Relaxed crystal structures

Sr4InGe3 (Pmm2), relaxed in r2SCAN:
{"group": "Pmm2", "cell": {"a": 4.343, "b": 4.841, "c": 11.677}, "sites": [["Sr", "1a", 0, 0, 0], ["Sr", "1b", 0, 0.5, 0.4845], ["Sr", "1c", 0.5, 0, 0.2644], ["Sr", "1d", 0.5, 0.5, 0.7696], ["In", "1a", 0, 0, 0.696], ["Ge", "1b", 0, 0.5, 0.1977], ["Ge", "1c", 0.5, 0, 0.549], ["Ge", "1d", 0.5, 0.5, 0.0626]]}

Sr4AlGe3 (Pmm2), relaxed in r2SCAN:
{"group": "Pmm2", "cell": {"a": 4.253, "b": 4.833, "c": 11.625}, "sites": [["Sr", "1a", 0, 0, 0], ["Sr", "1b", 0, 0.5, 0.4882], ["Sr", "1c", 0.5, 0, 0.2676], ["Sr", "1d", 0.5, 0.5, 0.7724], ["Al", "1a", 0, 0, 0.6904], ["Ge", "1b", 0, 0.5, 0.2013], ["Ge", "1c", 0.5, 0, 0.5595], ["Ge", "1d", 0.5, 0.5, 0.065]]}

Sr2GeTe (Cmcm), relaxed in r2SCAN:
{"group": "Cmcm", "cell": {"a": 4.811, "b": 24.976, "c": 4.48}, "sites": [["Ge", "4c", 0, 0.0319, 0.25], ["Sr", "4c", 0, 0.177, 0.25], ["Te", "4c", 0, 0.3124, 0.25], ["Sr", "4c", 0, 0.4424, 0.25]]}

Sr4GaGe3 (Pmm2), relaxed in r2SCAN:
{"group": "Pmm2", "cell": {"a": 4.243, "b": 4.796, "c": 11.54}, "sites": [["Sr", "1a", 0, 0, 0], ["Sr", "1b", 0, 0.5, 0.4951], ["Sr", "1c", 0.5, 0, 0.2713], ["Sr", "1d", 0.5, 0.5, 0.7727], ["Ga", "1a", 0, 0, 0.7001], ["Ge", "1b", 0, 0.5, 0.2038], ["Ge", "1c", 0.5, 0, 0.5649], ["Ge", "1d", 0.5, 0.5, 0.0668]]}

Sr4CdGe3 (Pmm2), relaxed in r2SCAN:
{"group": "Pmm2", "cell": {"a": 4.345, "b": 4.769, "c": 11.82}, "sites": [["Sr", "1a", 0, 0, 0], ["Sr", "1b", 0, 0.5, 0.4838], ["Sr", "1c", 0.5, 0, 0.2665], ["Sr", "1d", 0.5, 0.5, 0.7684], ["Cd", "1a", 0, 0, 0.6942], ["Ge", "1b", 0, 0.5, 0.1972], ["Ge", "1c", 0.5, 0, 0.548], ["Ge", "1d", 0.5, 0.5, 0.0641]]}

Sr4InGe3 (Imm2), relaxed in r2SCAN:
{"group": "Imm2", "cell": {"a": 4.515, "b": 4.643, "c": 23.416}, "sites": [["Sr", "2a", 0, 0, 0], ["Ge", "2a", 0.5, 0.5, 0.0321], ["Ge", "2b", 0, 0.5, 0.0974], ["Sr", "2b", 0.5, 0, 0.1313], ["Sr", "2b", 0, 0.5, 0.2403], ["Ge", "2b", 0.5, 0, 0.2756], ["In", "2a", 0.5, 0.5, 0.3479], ["Sr", "2a", 0, 0, 0.3835]]}

Sr4TlGe3 (Imm2), relaxed in r2SCAN:
{"group": "Imm2", "cell": {"a": 4.496, "b": 4.685, "c": 23.33}, "sites": [["Sr", "2a", 0, 0, 0], ["Ge", "2a", 0.5, 0.5, 0.0311], ["Ge", "2b", 0, 0.5, 0.097], ["Sr", "2b", 0.5, 0, 0.131], ["Sr", "2b", 0, 0.5, 0.2409], ["Ge", "2b", 0.5, 0, 0.2743], ["Tl", "2a", 0.5, 0.5, 0.3508], ["Sr", "2a", 0, 0, 0.3819]]}

KSr3Ge4 (Pmm2), relaxed in PBEsol:
{"group": "Pmm2", "cell": {"a": 4.119, "b": 4.828, "c": 11.503}, "sites": [["Sr", "1a", 0, 0, 0], ["Sr", "1b", 0, 0.5, 0.5034], ["Sr", "1c", 0.5, 0, 0.2771], ["K", "1d", 0.5, 0.5, 0.7824], ["Ge", "1a", 0, 0, 0.6967], ["Ge", "1b", 0, 0.5, 0.2131], ["Ge", "1c", 0.5, 0, 0.5626], ["Ge", "1d", 0.5, 0.5, 0.0759]]}

SrPd2Ge (P63/mmc), relaxed in r2SCAN:
{"group": "P6_3/mmc", "cell": {"a": 4.369, "c": 10.537}, "sites": [["Sr", "2c", "1/3", "2/3", 0.25], ["Ge", "2a", 0, 0, 0], ["Pd", "4f", "1/3", "2/3", 0.5486]]}
